Relaxed structures from a DFT study of Sn on N's site at the prismatic stacking fault on (11-20) in GaN (P63mc)

They can include metastable forms and reference structures, such as a clean host or a free molecule. Learned potentials proposed many of the starting structures, and made any amorphous part.

A guest at one site (Ga120N119Sn, charge -1), relaxed in r2SCAN:
240
Lattice="10.3685 0 0 0 11.0286 0 -2.5921 0 24.0629" pbc="T T T"
Ga 0.118 0.912 0.731
Sn 3.287 0.917 0.731
Ga 5.629 0.912 0.732
N 8.478 0.916 0.731
Ga 2.609 4.542 0.731
N 0.652 4.582 0.731
N 5.805 4.569 0.731
Ga 7.757 4.599 0.731
Ga 0.002 6.42 0.731
N 3.223 6.396 0.731
Ga 5.174 6.41 0.731
N 8.413 6.437 0.731
Ga 2.473 9.754 0.731
N 0.523 9.996 0.731
N 5.993 10.006 0.731
Ga 7.912 10.055 0.731
Ga 5.191 3.649 2.343
Ga -0.014 3.724 2.343
N 8.424 3.73 2.333
N 0.639 7.308 2.344
N 5.818 7.323 2.332
Ga 7.764 7.337 2.332
Ga 5.19 9.18 2.303
N 0.522 1.88 2.421
N 5.992 1.876 2.412
Ga 7.911 1.859 2.369
N 3.235 3.792 2.431
Ga 2.595 7.25 2.37
N 3.236 9.046 2.397
Ga -0.013 9.144 2.37
N 8.425 9.16 2.377
Ga 2.47 1.999 2.635
Ga 5.19 0.935 3.913
N 5.82 4.595 3.945
Ga 7.762 4.6 3.933
Ga -0.015 6.43 3.944
Ga 5.183 6.43 3.933
N 8.405 6.436 3.94
N 0.651 10.1 3.932
Ga 2.609 10.116 3.909
N 5.803 10.108 3.916
Ga 7.755 10.104 3.929
Ga -0.016 0.898 3.981
N 8.423 0.895 3.977
N 0.635 4.604 3.96
Ga 2.588 4.644 4.009
N 3.239 6.441 4.003
N 3.235 0.931 4.091
N 5.817 1.838 5.543
Ga 7.761 1.841 5.531
Ga -0.01 3.671 5.531
Ga 5.179 3.674 5.528
N 8.407 3.677 5.528
N 0.63 7.359 5.533
Ga 2.585 7.386 5.545
N 5.818 7.36 5.528
Ga 7.768 7.363 5.521
Ga -0.004 9.195 5.522
N 3.223 9.213 5.543
Ga 5.17 9.198 5.511
N 8.409 9.197 5.53
N 0.636 1.839 5.564
Ga 2.589 1.845 5.631
N 3.226 3.682 5.577
Ga -0.019 0.911 7.128
Ga 5.175 0.912 7.117
N 8.403 0.93 7.129
N 0.628 4.597 7.124
Ga 2.579 4.625 7.133
N 5.815 4.598 7.121
Ga 7.763 4.612 7.103
Ga -0.014 6.428 7.108
Ga 5.172 6.431 7.104
N 8.406 6.445 7.115
N 3.222 6.455 7.134
N 0.629 10.11 7.12
Ga 2.582 10.132 7.118
N 5.815 10.107 7.113
Ga 7.763 10.126 7.105
N 3.23 0.926 7.197
N 0.638 1.846 8.71
N 5.826 1.845 8.704
Ga 2.58 1.872 8.749
Ga 7.765 1.865 8.71
Ga -0.012 3.667 8.709
N 3.232 3.692 8.715
Ga 5.175 3.666 8.708
N 8.415 3.688 8.695
N 0.639 7.356 8.695
Ga 2.583 7.384 8.716
N 5.824 7.357 8.694
Ga 7.766 7.378 8.702
Ga -0.01 9.177 8.705
N 3.232 9.201 8.706
Ga 5.174 9.179 8.702
N 8.416 9.199 8.694
Ga 7.771 4.591 10.248
Ga -0.005 6.458 10.249
Ga 7.771 10.1 10.248
Ga -0.007 0.939 10.255
Ga 5.181 0.942 10.256
N 3.243 0.986 10.285
N 8.422 0.98 10.259
N 5.832 4.55 10.258
N 0.647 4.551 10.257
Ga 2.588 4.596 10.262
N 3.24 6.503 10.266
Ga 5.18 6.458 10.251
N 8.423 6.498 10.255
N 0.648 10.059 10.256
Ga 2.59 10.104 10.258
N 5.83 10.06 10.256
Ga 2.587 0.936 12.113
Ga 7.771 0.937 12.098
N 0.647 0.978 12.093
N 5.832 0.978 12.1
N 8.422 4.548 12.094
Ga -0.006 4.592 12.096
N 3.24 4.551 12.103
Ga 5.18 4.591 12.101
N 0.647 6.5 12.094
Ga 2.587 6.46 12.106
N 5.831 6.499 12.098
Ga 7.771 6.456 12.098
Ga -0.005 10.099 12.098
N 3.239 10.056 12.104
Ga 5.179 10.1 12.1
N 8.423 10.057 12.095
Ga -0.014 1.866 13.63
Ga 5.173 1.865 13.643
N 0.638 3.687 13.649
Ga 2.58 3.665 13.646
Ga 7.763 3.665 13.64
Ga -0.013 7.38 13.641
Ga 5.173 7.379 13.647
Ga 7.764 9.177 13.643
N 3.231 1.844 13.662
N 8.413 1.843 13.651
N 5.821 3.687 13.657
N 3.231 7.356 13.664
N 8.413 7.356 13.656
N 0.638 9.199 13.654
Ga 2.58 9.176 13.651
N 5.822 9.2 13.659
N 0.629 0.93 15.206
Ga 2.577 0.914 15.241
N 5.811 0.931 15.23
Ga 7.758 0.913 15.231
Ga -0.016 4.618 15.228
N 3.22 4.597 15.234
Ga 5.168 4.614 15.242
N 8.403 4.597 15.228
N 0.628 6.448 15.226
Ga 2.577 6.428 15.245
N 5.811 6.446 15.235
Ga 7.76 6.428 15.24
Ga -0.015 10.129 15.235
N 3.219 10.11 15.239
Ga 5.168 10.127 15.243
N 8.403 10.11 15.232
N 3.223 1.845 16.814
Ga 5.172 1.848 16.819
N 8.403 1.846 16.801
Ga -0.013 1.852 16.782
N 0.629 3.687 16.798
Ga 2.582 3.68 16.824
N 5.812 3.684 16.819
Ga 7.763 3.681 16.818
Ga -0.011 7.365 16.814
N 3.221 7.357 16.822
Ga 5.173 7.36 16.828
N 8.404 7.357 16.816
N 0.628 9.196 16.809
Ga 2.58 9.193 16.83
N 5.812 9.196 16.819
Ga 7.764 9.192 16.823
N 0.638 0.917 18.329
Ga 2.585 0.921 18.406
N 5.812 0.922 18.396
Ga 7.761 0.921 18.39
N -1.964 4.602 18.4
Ga -0.01 4.612 18.387
N 3.223 4.603 18.406
Ga 5.174 4.6 18.416
N 0.63 6.446 18.392
Ga 2.582 6.44 18.418
N 5.814 6.437 18.41
Ga 7.765 6.438 18.411
N -1.963 10.115 18.403
Ga -0.008 10.119 18.402
N 3.223 10.112 18.414
Ga 5.174 10.114 18.415
Ga -0.004 1.841 19.894
N 0.633 3.678 19.949
N -1.957 1.84 19.961
N 3.225 1.839 19.985
Ga 5.169 1.837 19.994
Ga 2.587 3.675 19.999
N 5.815 3.674 19.998
Ga 7.766 3.673 19.993
N -1.962 7.36 19.991
Ga -0.008 7.382 19.981
N 3.226 7.362 20
Ga 5.175 7.359 20.005
N 0.63 9.208 19.984
Ga 2.578 9.199 20.015
N 5.817 9.193 19.996
Ga 7.772 9.197 20.002
N 0.643 0.929 21.434
N 5.831 0.893 21.548
Ga 7.761 0.898 21.543
Ga -0.004 4.642 21.516
N 0.647 6.439 21.523
Ga 2.598 0.935 21.613
N -1.957 4.605 21.564
N 3.228 4.595 21.581
Ga 5.17 4.598 21.592
Ga 2.591 6.43 21.593
N 5.813 6.434 21.585
Ga 7.761 6.43 21.58
N -1.941 10.101 21.592
Ga 0.016 10.114 21.616
N 3.211 10.108 21.61
Ga 5.163 10.103 21.596
Ga -0.122 1.998 22.89
N -2.07 1.88 23.104
N 3.4 1.876 23.114
N 0.643 3.792 23.094
N 0.643 9.046 23.129
N 5.833 9.159 23.148
Ga 5.319 1.858 23.156
Ga 2.599 3.649 23.183
N 5.832 3.729 23.192
Ga 7.762 3.724 23.181
Ga 0.003 7.249 23.155
N -1.953 7.308 23.18
N 3.226 7.323 23.194
Ga 5.172 7.336 23.193
Ga 7.764 9.144 23.155
Ga 2.598 9.18 23.223

A guest at one site (Ga120N119Sn, charge -1), relaxed in r2SCAN:
240
Lattice="10.3685 0 0 0 11.0286 0 -2.5921 0 24.0629" pbc="T T T"
Ga 5.189 0.907 0.712
N 8.423 6.486 0.742
N 5.817 10.079 0.741
Ga 7.763 10.092 0.741
N 3.234 0.773 0.806
Ga -0.014 0.872 0.779
N 8.423 0.887 0.786
N 0.52 4.636 0.83
N 5.991 4.632 0.821
Ga 7.909 4.614 0.779
Ga 5.19 6.405 0.752
Ga -0.016 6.48 0.753
N 3.234 6.548 0.84
Ga 2.594 10.005 0.779
N 0.638 10.064 0.753
Ga 2.469 4.755 1.044
N 0.65 1.828 2.342
Ga 2.607 1.842 2.318
N 5.802 1.836 2.326
Ga 7.754 1.831 2.338
Ga 5.189 3.692 2.322
Ga 7.761 7.355 2.342
Ga 5.182 9.186 2.343
N 8.404 9.19 2.349
N 8.422 3.649 2.386
Ga -0.017 3.654 2.39
N 0.634 7.361 2.37
Ga 2.587 7.398 2.419
N 5.819 7.352 2.354
Ga -0.016 9.187 2.353
N 3.238 9.196 2.412
N 3.234 3.686 2.5
Ga -0.005 0.924 3.931
Ga 5.169 0.927 3.92
N 8.408 0.922 3.938
Ga 7.76 4.594 3.94
Ga -0.012 6.429 3.94
Ga 5.178 6.431 3.936
N 8.406 6.431 3.936
N 0.629 10.116 3.941
N 5.817 10.118 3.936
Ga 7.766 10.117 3.929
N 3.222 0.937 3.951
N 0.635 4.596 3.972
Ga 2.588 4.599 4.04
N 5.816 4.595 3.95
N 3.225 6.435 3.985
Ga 2.584 10.14 3.953
N 0.629 1.842 5.531
Ga 2.584 1.849 5.533
N 5.814 1.839 5.523
Ga 7.765 1.844 5.519
Ga -0.016 3.676 5.542
Ga 5.177 3.676 5.531
N 8.403 3.68 5.539
N 0.628 7.357 5.534
Ga 2.582 7.371 5.548
N 5.814 7.358 5.531
Ga 7.765 7.359 5.518
Ga -0.012 9.193 5.522
N 3.221 9.205 5.544
Ga 5.174 9.195 5.518
N 8.405 9.196 5.525
N 3.23 3.676 5.607
Ga -0.015 0.912 7.105
N 3.22 0.93 7.125
Ga 5.169 0.913 7.102
N 8.404 0.93 7.114
N 0.626 4.598 7.129
Ga 2.576 4.618 7.149
N 5.814 4.597 7.123
Ga 7.76 4.614 7.11
Ga -0.016 6.429 7.109
N 3.22 6.45 7.135
Ga 5.17 6.428 7.108
N 8.403 6.446 7.113
N 0.627 10.109 7.115
Ga 2.578 10.131 7.116
N 5.812 10.109 7.113
Ga 7.761 10.126 7.101
N 0.638 1.841 8.691
N 5.822 1.84 8.69
Ga 2.581 1.864 8.709
Ga 7.764 1.862 8.701
Ga -0.015 3.662 8.708
N 3.232 3.683 8.719
Ga 5.173 3.663 8.708
N 8.413 3.684 8.694
N 0.638 7.359 8.691
Ga 2.581 7.383 8.715
N 5.822 7.357 8.693
Ga 7.764 7.379 8.7
Ga -0.013 9.179 8.701
N 3.231 9.203 8.699
Ga 5.173 9.179 8.702
N 8.413 9.201 8.689
Ga -0.005 0.939 10.245
Ga 5.179 0.939 10.247
N 0.647 4.55 10.248
Ga 7.769 4.589 10.245
Ga -0.006 6.458 10.244
Ga 5.179 6.457 10.249
N 8.422 6.497 10.249
N 0.646 10.06 10.25
Ga 7.771 10.102 10.245
N 3.239 0.981 10.257
N 8.422 0.981 10.25
N 5.831 4.548 10.254
Ga 2.587 4.589 10.262
N 3.239 6.499 10.261
Ga 2.587 10.103 10.253
N 5.831 10.06 10.252
Ga 2.587 0.94 12.1
Ga 7.771 0.938 12.095
N 0.647 0.98 12.088
N 5.83 0.981 12.092
N 8.421 4.547 12.086
Ga -0.007 4.588 12.083
N 3.241 4.551 12.099
Ga 5.18 4.589 12.097
N 0.646 6.499 12.085
Ga 2.587 6.459 12.101
N 5.831 6.498 12.093
Ga 7.771 6.455 12.093
Ga -0.005 10.103 12.092
N 3.239 10.061 12.096
Ga 5.179 10.102 12.097
N 8.422 10.06 12.089
Ga -0.011 1.863 13.635
Ga 5.172 1.862 13.642
N 0.64 3.683 13.625
Ga 2.581 3.663 13.641
N 5.821 3.684 13.649
Ga 7.762 3.662 13.631
Ga -0.013 7.383 13.629
Ga 5.173 7.379 13.643
N 8.414 7.358 13.648
N 0.639 9.202 13.645
Ga 2.581 9.18 13.645
Ga 7.764 9.178 13.639
N 3.23 1.841 13.657
N 8.414 1.84 13.65
N 3.231 7.359 13.655
N 5.822 9.201 13.654
N 0.628 0.93 15.219
Ga 2.577 0.913 15.244
N 5.812 0.93 15.229
Ga 7.761 0.912 15.237
Ga -0.017 4.618 15.195
N 3.222 4.597 15.224
Ga 5.168 4.614 15.233
N 8.402 4.597 15.212
N 0.628 6.449 15.209
Ga 2.578 6.428 15.238
N 5.811 6.446 15.23
Ga 7.76 6.429 15.232
Ga -0.015 10.13 15.228
N 3.221 10.109 15.233
Ga 5.169 10.126 15.242
N 8.403 10.108 15.227
N 0.638 3.675 16.737
Ga -0.008 1.849 16.811
N 3.222 1.839 16.822
Ga 5.173 1.844 16.824
N 8.405 1.841 16.811
Ga 2.585 3.676 16.815
N 5.811 3.68 16.804
Ga 7.76 3.676 16.799
Ga -0.011 7.37 16.796
N 3.222 7.358 16.814
Ga 5.173 7.359 16.825
N 8.404 7.357 16.808
N 0.629 9.205 16.8
Ga 2.582 9.195 16.827
N 5.813 9.195 16.818
Ga 7.765 9.193 16.82
Ga -0.005 4.599 18.304
N 0.629 0.937 18.393
Ga 2.577 0.926 18.424
N 5.816 0.922 18.405
Ga 7.771 0.924 18.411
N -1.958 4.596 18.37
N 3.224 4.595 18.395
Ga 5.168 4.594 18.403
N 0.632 6.435 18.359
Ga 2.586 6.431 18.408
N 5.814 6.431 18.407
Ga 7.765 6.429 18.402
N -1.963 10.116 18.401
Ga -0.008 10.14 18.39
N 3.225 10.118 18.409
Ga 5.174 10.117 18.414
N 0.642 3.686 19.843
Ga -0.005 7.398 19.925
N 0.646 9.196 19.932
N -1.942 1.828 20.001
Ga 0.015 1.842 20.025
N 3.21 1.836 20.019
Ga 5.162 1.83 20.005
N 5.83 3.649 19.957
Ga 2.597 3.691 20.022
Ga 7.76 3.654 19.952
N -1.958 7.361 19.973
N 3.227 7.352 19.99
Ga 5.169 7.355 20.001
Ga 2.59 9.186 20.002
N 5.812 9.19 19.994
Ga 7.76 9.186 19.989
Ga -0.123 4.755 21.299
N 0.642 0.773 21.538
N -2.072 4.636 21.513
N 3.399 4.632 21.523
N 0.642 6.548 21.503
Ga 2.597 0.907 21.632
N 5.831 0.887 21.558
Ga 7.762 0.872 21.564
Ga 5.317 4.614 21.565
Ga 2.598 6.405 21.592
N 5.831 6.486 21.601
Ga 7.761 6.48 21.59
Ga 0.002 10.005 21.564
N -1.954 10.064 21.59
N 3.225 10.079 21.603
Ga 5.171 10.092 21.602
Ga -0.12 1.481 23.203
N -2.07 1.724 23.203
N 3.399 1.734 23.203
Ga 5.318 1.782 23.203
Ga -2.476 3.668 23.203
Sn 0.693 3.673 23.203
Ga 3.036 3.668 23.204
N 5.884 3.672 23.203
N -1.942 7.338 23.203
Ga 0.015 7.298 23.203
N 3.212 7.325 23.203
Ga 5.164 7.355 23.203
N 0.629 9.152 23.203
Ga 2.58 9.166 23.203
N 5.82 9.193 23.203
Ga 7.777 9.176 23.203
